Relaxed surfaces of B5Zr6N4Hf2As (P63/mmc)

Miller indices refer to the conventional cell with roughly a = 3.3 Å, c = 48.6 Å. A slab's termination, or an adsorbate's site, needn't be the most stable one. Unless it was free, the lattice is the bulk crystal's, which may come from another functional.

A (0001) slab (4 As, 20 B, 8 Hf, 16 N and 24 Zr atoms), relaxed in r2SCAN:
72
Lattice="3.2691 0 0 0 5.6622 0 0 0 63.3155" pbc="T T F"
As 0 5.554 7.408
Hf 1.635 0.93 9.413
Hf 0 3.817 9.419
B 0 1.879 11.01
B 1.635 2.836 11.046
B 1.635 4.723 11.042
B 0 -0.001 11.088
Zr 1.635 0.95 12.797
Zr 0 3.761 12.792
N 0 1.888 14.221
N 1.635 4.718 14.219
Zr 0 0.005 15.464
Zr 1.635 2.834 15.463
N 1.635 0.944 16.733
N 0 3.778 16.731
Zr 0 1.89 18.185
Zr 1.635 4.721 18.186
B 0 0.003 19.575
B 1.635 2.833 19.576
Zr 1.635 0.945 20.965
Zr 0 3.776 20.965
N 0 1.891 22.416
N 1.635 4.723 22.417
Zr 0 0.003 23.694
Zr 1.635 2.834 23.694
N 1.635 0.947 24.933
N 0 3.778 24.933
Zr 0 1.892 26.351
Zr 1.635 4.723 26.351
B 0 0.005 28.072
B 1.635 0.948 28.133
B 1.635 2.836 28.072
B 0 3.779 28.133
Hf 0 1.892 29.74
Hf 1.635 4.723 29.74
As 0 0.005 31.658
As 1.635 2.836 31.658
Hf 0 1.892 33.575
Hf 1.635 4.723 33.575
B 0 0.005 35.243
B 1.635 0.948 35.182
B 1.635 2.836 35.243
B 0 3.779 35.182
Zr 0 1.892 36.965
Zr 1.635 4.723 36.965
N 1.635 0.947 38.382
N 0 3.778 38.383
Zr 0 0.003 39.622
Zr 1.635 2.834 39.622
N 0 1.892 40.899
N 1.635 4.722 40.899
Zr 1.635 0.944 42.35
Zr 0 3.776 42.35
B 0 0.002 43.739
B 1.635 2.834 43.74
Zr 0 1.89 45.13
Zr 1.635 4.721 45.131
N 1.635 0.947 46.585
N 0 3.775 46.582
Zr 0 0.003 47.853
Zr 1.635 2.836 47.851
N 0 1.887 49.096
N 1.635 4.719 49.095
Zr 1.635 0.93 50.523
Zr 0 3.781 50.519
B 1.635 2.831 52.228
B 0 0.005 52.269
B 0 1.892 52.274
B 1.635 4.71 52.305
Hf 1.635 0.986 53.896
Hf 0 3.761 53.902
As 1.635 2.723 55.908

A (0001) slab with AsB4Hf2N4Zr6 beyond the crystal's formula (3 As, 14 B, 6 Hf, 12 N and 18 Zr atoms), relaxed in r2SCAN:
53
Lattice="3.2691 0 0 -1.6345 2.8311 0 0 0 84.6884" pbc="T T F"
Zr 1.635 0.944 7.569
N 0 1.887 8.884
Zr 0 0 10.14
N 1.635 0.944 11.443
Zr 0 1.887 12.868
B 0 0 14.562
B 1.635 0.944 14.646
Hf 0 1.887 16.251
As 0 0 18.17
Hf 0 1.887 20.088
B 1.635 0.944 21.695
B 0 0 21.757
Zr 0 1.887 23.478
N 1.635 0.944 24.897
Zr 0 0 26.138
N 0 1.887 27.414
Zr 1.635 0.944 28.865
B 0 0 30.257
Zr 0 1.887 31.648
N 1.635 0.944 33.1
Zr 0 0 34.374
N 0 1.887 35.617
Zr 1.635 0.944 37.036
B 0 0 38.757
B 0 1.887 38.818
Hf 1.635 0.944 40.425
As 0 0 42.344
Hf 1.635 0.944 44.263
B 0 0 45.931
B 0 1.887 45.87
Zr 1.635 0.944 47.652
N 0 1.887 49.071
Zr 0 0 50.314
N 1.635 0.944 51.588
Zr 0 1.887 53.041
B 0 0 54.432
Zr 1.635 0.944 55.823
N 0 1.887 57.274
Zr 0 0 58.551
N 1.635 0.944 59.792
Zr 0 1.887 61.211
B 0 0 62.932
B 1.635 0.944 62.993
Hf 0 1.887 64.601
As 0 0 66.519
Hf 0 1.887 68.437
B 1.635 0.944 70.043
B 0 0 70.126
Zr 0 1.887 71.82
N 1.635 0.944 73.245
Zr 0 0 74.548
N 0 1.887 75.804
Zr 1.635 0.944 77.119

A (0001) slab with AsB3Hf2N4Zr4 beyond the crystal's formula (6 As, 28 B, 12 Hf, 24 N and 34 Zr atoms), relaxed in r2SCAN:
104
Lattice="3.2691 0 0 0 5.6622 0 0 0 84.6884" pbc="T T F"
Zr 1.635 4.97 7.78
N 0 3.926 8.869
N 1.635 0.863 9.018
Zr 1.635 2.855 10.057
Zr 0 0.056 10.329
N 0 1.929 11.44
N 1.635 4.687 11.466
Zr 1.635 0.937 12.879
Zr 0 3.749 12.857
B 1.635 2.82 14.587
B 0 5.65 14.588
B 0 1.875 14.654
B 1.635 4.707 14.651
Hf 1.635 0.932 16.262
Hf 0 3.76 16.258
As 1.635 2.818 18.178
As 0 5.65 18.177
Hf 1.635 0.932 20.096
Hf 0 3.762 20.096
B 0 1.876 21.703
B 1.635 4.707 21.703
B 1.635 2.819 21.763
B 0 5.65 21.763
Zr 1.635 0.932 23.485
Zr 0 3.763 23.485
N 0 1.877 24.903
N 1.635 4.708 24.903
Zr 1.635 2.822 26.141
Zr 0 5.654 26.14
N 1.635 0.934 27.421
N 0 3.765 27.42
Zr 0 1.881 28.868
Zr 1.635 4.712 28.868
B 1.635 2.823 30.261
B 0 5.655 30.261
Zr 1.635 0.935 31.654
Zr 0 3.766 31.654
N 0 1.882 33.102
N 1.635 4.713 33.102
Zr 1.635 2.824 34.381
Zr 0 5.655 34.381
N 1.635 0.938 35.62
N 0 3.769 35.62
Zr 0 1.883 37.037
Zr 1.635 4.714 37.037
B 1.635 0.939 38.819
B 1.635 2.827 38.759
B 0 3.771 38.819
B 0 5.658 38.759
Hf 0 1.883 40.426
Hf 1.635 4.714 40.426
As 1.635 2.827 42.344
As 0 5.659 42.344
Hf 0 1.883 44.262
Hf 1.635 4.714 44.262
B 1.635 0.939 45.869
B 1.635 2.827 45.929
B 0 3.771 45.869
B 0 5.658 45.929
Zr 0 1.883 47.651
Zr 1.635 4.714 47.651
N 1.635 0.938 49.069
N 0 3.769 49.069
Zr 1.635 2.824 50.307
Zr 0 5.655 50.307
N 0 1.882 51.587
N 1.635 4.713 51.587
Zr 1.635 0.935 53.035
Zr 0 3.766 53.035
B 1.635 2.823 54.427
B 0 5.655 54.427
Zr 0 1.881 55.82
Zr 1.635 4.712 55.82
N 1.635 0.934 57.268
N 0 3.765 57.268
Zr 1.635 2.822 58.547
Zr 0 5.654 58.548
N 0 1.877 59.786
N 1.635 4.708 59.786
Zr 1.635 0.932 61.203
Zr 0 3.763 61.203
B 1.635 2.819 62.926
B 0 5.65 62.926
B 0 1.876 62.985
B 1.635 4.707 62.986
Hf 1.635 0.932 64.593
Hf 0 3.762 64.592
As 1.635 2.818 66.51
As 0 5.65 66.512
Hf 1.635 0.932 68.427
Hf 0 3.76 68.43
B 0 1.875 70.034
B 1.635 4.707 70.037
B 1.635 2.82 70.102
B 0 5.65 70.1
Zr 1.635 0.937 71.81
Zr 0 3.749 71.832
N 0 1.929 73.248
N 1.635 4.687 73.222
Zr 0 0.056 74.359
Zr 1.635 2.855 74.631
N 1.635 0.863 75.67
N 0 3.926 75.82
Zr 1.635 4.97 76.909

A (0001) slab with AsB4Hf2Zr2 beyond the crystal's formula (3 As, 14 B, 6 Hf, 8 N and 14 Zr atoms), relaxed in r2SCAN:
45
Lattice="3.2691 0 0 -1.6345 2.8311 0 0 0 73.9231" pbc="T T F"
Zr 0 1.887 7.523
B 0 0 9.178
B 1.635 0.944 9.214
Hf 0 1.887 10.848
As 0 0 12.788
Hf 0 1.887 14.709
B 1.635 0.944 16.315
B 0 0 16.378
Zr 0 1.887 18.098
N 1.635 0.944 19.517
Zr 0 0 20.762
N 0 1.887 22.035
Zr 1.635 0.944 23.487
B 0 0 24.878
Zr 0 1.887 26.267
N 1.635 0.944 27.72
Zr 0 0 28.994
N 0 1.887 30.236
Zr 1.635 0.944 31.655
B 0 0 33.376
B 0 1.887 33.437
Hf 1.635 0.944 35.044
As 0 0 36.962
Hf 1.635 0.944 38.88
B 0 0 40.547
B 0 1.887 40.486
Zr 1.635 0.944 42.268
N 0 1.887 43.687
Zr 0 0 44.929
N 1.635 0.944 46.203
Zr 0 1.887 47.656
B 0 0 49.045
Zr 1.635 0.944 50.436
N 0 1.887 51.888
Zr 0 0 53.161
N 1.635 0.944 54.406
Zr 0 1.887 55.825
B 0 0 57.545
B 1.635 0.944 57.608
Hf 0 1.887 59.214
As 0 0 61.135
Hf 0 1.887 63.075
B 0 0 64.745
B 1.635 0.944 64.709
Zr 0 1.887 66.4
